Relaxed structures from a DFT study of C on O's site next to C on O's site in Al2O3 (R-3c)

They can include metastable forms, forms that only their symmetry keeps from distorting, and reference structures, such as a clean host or a free molecule. Many lattices were held, and may come from another functional. Learned potentials proposed many of the starting structures, and made any amorphous part.

A supercell with the defect (76 Al, 2 C and 112 O atoms, charge +2), relaxed in r2SCAN:
190
Lattice="4.7596 10.9917 -4.3321 7.1393 -9.6178 -4.3321 -11.8989 -1.374 -4.3321" pbc="T T T"
Al 0.019 -0.003 -11.107
Al 0.034 -2.774 -10.631
Al -2.367 1.389 -10.606
Al 2.383 1.374 -10.592
O -0.932 -4.11 -9.757
O 1.664 -2.872 -9.76
O -0.647 -1.275 -9.807
O 1.48 -0.003 -9.753
O -0.718 1.253 -9.764
O -3.105 2.873 -9.778
O 1.65 2.852 -9.752
O -0.925 4.103 -9.758
O -3.113 5.383 -9.757
O -3.122 -5.36 -9.746
O -3.125 -2.797 -9.683
O 4.037 -1.274 -9.736
O -3.304 -0.008 -9.705
O 6.215 -0.006 -9.734
O 4.025 1.255 -9.738
Al -2.229 -1.339 -9.048
Al -4.779 -5.5 -8.914
Al -0.002 -5.491 -8.919
Al 2.394 -1.391 -8.912
Al 7.136 -1.381 -8.893
Al 0.007 2.744 -8.92
Al 4.753 2.744 -8.908
Al -4.755 2.813 -8.939
Al -2.417 6.853 -8.881
Al 0.065 0.005 -8.454
Al -4.843 0.142 -8.501
Al -4.761 -8.243 -8.435
Al -2.4 -4.139 -8.439
Al 2.401 -4.138 -8.443
Al 4.758 -0.004 -8.411
Al 9.519 -0.002 -8.432
Al -2.377 4.136 -8.444
Al 2.378 4.1 -8.422
Al -4.762 8.242 -8.433
O -1.616 -0.158 -7.668
O -4.024 1.591 -7.681
O -3.841 -9.617 -7.595
O -6.409 -8.357 -7.598
O -1.671 -8.353 -7.582
O 0.717 -6.762 -7.584
O -4.031 -6.749 -7.589
O -6.215 -5.492 -7.582
O -1.465 -5.489 -7.585
O 3.305 -5.517 -7.599
O 0.745 -4.253 -7.605
O -4.045 -4.199 -7.565
O 5.491 -4.242 -7.584
O -6.396 -2.637 -7.566
O -1.662 -2.638 -7.615
O 3.12 -2.647 -7.586
O 7.874 -2.627 -7.564
O 0.938 -1.388 -7.596
O 5.689 -1.365 -7.561
O 10.435 -1.373 -7.586
O -6.419 -0.093 -7.576
O 3.113 -0.12 -7.572
O 7.873 -0.107 -7.567
O 0.734 1.479 -7.582
O 5.488 1.478 -7.575
O 10.244 1.478 -7.579
O 3.301 2.738 -7.581
O 8.067 2.744 -7.585
O -6.229 2.753 -7.587
O -1.437 2.763 -7.619
O -4.028 4.035 -7.599
O 0.733 4.001 -7.581
O 5.482 4.009 -7.591
O -6.412 5.604 -7.595
O -1.656 5.596 -7.57
O 3.107 5.596 -7.587
O 0.923 6.848 -7.562
O -3.844 6.869 -7.583
O -6.406 8.126 -7.613
O -1.666 8.115 -7.551
O -4.039 9.725 -7.582
Al -2.324 1.401 -6.875
Al -7.147 -6.872 -6.757
Al 0.114 -2.793 -6.755
Al 9.53 -2.754 -6.758
Al 7.138 1.38 -6.774
Al -4.756 5.494 -6.752
Al -2.381 -6.872 -6.74
Al 2.371 -6.875 -6.747
Al 4.769 -2.757 -6.746
C -3.867 -0.577 -6.676
Al -7.162 1.392 -6.733
Al 2.385 1.366 -6.737
Al -0.005 5.471 -6.727
Al 4.757 5.494 -6.747
Al -2.41 9.6 -6.714
Al -4.894 -2.909 -6.592
Al -4.758 -5.558 -6.253
Al -0.005 -5.515 -6.264
Al 4.754 -5.501 -6.265
Al -7.194 -1.374 -6.25
Al 2.408 -1.369 -6.257
Al 0.012 2.741 -6.263
Al -9.538 2.752 -6.259
Al -4.774 2.751 -6.278
Al 4.743 2.757 -6.271
Al 7.139 6.876 -6.272
Al 2.373 -9.622 -6.207
Al -2.171 -1.656 -6.216
Al 7.139 -1.364 -6.242
Al -2.377 6.854 -6.242
Al 2.371 6.862 -6.243
C -3.339 -0.037 -5.675
O -0.963 1.332 -5.462
O 6.405 2.674 -5.452
O 4.029 -9.733 -5.42
O 1.646 -8.137 -5.411
O 6.403 -8.142 -5.434
O -0.926 -6.877 -5.419
O 3.832 -6.88 -5.43
O -3.112 -5.629 -5.415
O 1.648 -5.612 -5.428
O 6.403 -5.612 -5.421
O -5.506 -4.088 -5.361
O -0.73 -4.003 -5.44
O 4.037 -4.015 -5.422
O -8.076 -2.762 -5.415
O -3.313 -2.826 -5.428
O 1.485 -2.761 -5.429
O 6.22 -2.742 -5.411
O -5.581 -1.574 -5.363
O -10.251 -1.485 -5.427
O -0.649 -1.506 -5.407
O 4.046 -1.483 -5.408
O -7.885 0.115 -5.412
O 1.656 0.107 -5.416
O 6.441 0.128 -5.35
O -10.452 1.375 -5.42
O -5.71 1.37 -5.41
O 3.845 1.375 -5.412
O -7.89 2.646 -5.415
O -3.115 2.584 -5.445
O 1.647 2.626 -5.414
O -5.49 4.225 -5.428
O -0.73 4.211 -5.421
O 4.023 4.235 -5.42
O -3.297 5.477 -5.418
O 1.453 5.488 -5.407
O 6.206 5.513 -5.433
O -0.728 6.747 -5.4
O 4.021 6.761 -5.424
O 1.642 8.355 -5.418
O 6.404 8.352 -5.434
O 3.828 9.619 -5.436
Al 4.761 -8.243 -4.585
Al 2.39 -4.137 -4.584
Al -9.536 -0.004 -4.575
Al 0.012 0.014 -4.571
Al 4.754 0.003 -4.567
Al -2.375 4.109 -4.584
Al 2.375 4.116 -4.573
Al 4.759 8.245 -4.598
Al -2.371 -4.18 -4.549
Al -4.941 -0.032 -4.462
Al 2.374 -6.872 -4.098
Al 0.016 -2.762 -4.077
Al 4.753 -2.754 -4.104
Al -7.189 1.399 -4.088
Al -2.4 1.4 -4.092
Al 2.379 1.375 -4.092
Al 0.002 5.496 -4.082
Al 4.747 5.495 -4.099
Al -4.781 -2.792 -4.007
O 3.106 -5.386 -3.264
O 0.921 -4.129 -3.262
O -1.662 -2.863 -3.272
O 3.108 -2.86 -3.259
O -4.064 -1.277 -3.25
O 0.72 -1.26 -3.252
O -1.502 -0.013 -3.311
O -4.055 1.235 -3.263
O 0.712 1.258 -3.265
O -1.653 2.852 -3.265
O 3.103 5.382 -3.25
O -6.276 0.004 -3.218
O 3.303 -0.005 -3.249
O 3.097 2.858 -3.249
O 0.916 4.122 -3.245
Al -2.389 -1.379 -2.414
Al 2.368 -1.384 -2.411
Al -0.005 2.746 -2.412
Al 0.001 -0.004 -1.928
